Relaxed crystal structures

WC (P-6m2), relaxed in PBEsol:
{"group": "P-6m2", "cell": {"a": 2.899, "c": 2.827}, "sites": [["W", "1a", 0, 0, 0], ["C", "1d", "1/3", "2/3", 0.5]]}

W4Mo (I4/m), relaxed in r2SCAN:
{"group": "I4/m", "cell": {"a": 7.078, "c": 3.165}, "sites": [["W", "8h", 0.2002, 0.4003, 0], ["Mo", "2a", 0, 0, 0]]}

W2Be (I4/mcm), relaxed in r2SCAN:
{"group": "I4/mcm", "cell": {"a": 5.747, "c": 4.734}, "sites": [["W", "8h", 0.1686, 0.6686, 0], ["Be", "4a", 0, 0, 0.25]]}

W2Al (I4/mcm), relaxed in r2SCAN:
{"group": "I4/mcm", "cell": {"a": 6.065, "c": 4.981}, "sites": [["W", "8h", 0.1556, 0.6556, 0], ["Al", "4a", 0, 0, 0.25]]}

Ti3W13 (Pm-3m), relaxed in r2SCAN:
{"group": "Pm-3m", "cell": {"a": 6.321}, "sites": [["Ti", "3c", 0, 0.5, 0.5], ["W", "1a", 0, 0, 0], ["W", "1b", 0.5, 0.5, 0.5], ["W", "3d", 0.5, 0, 0], ["W", "8g", 0.2496, 0.2496, 0.2496]]}
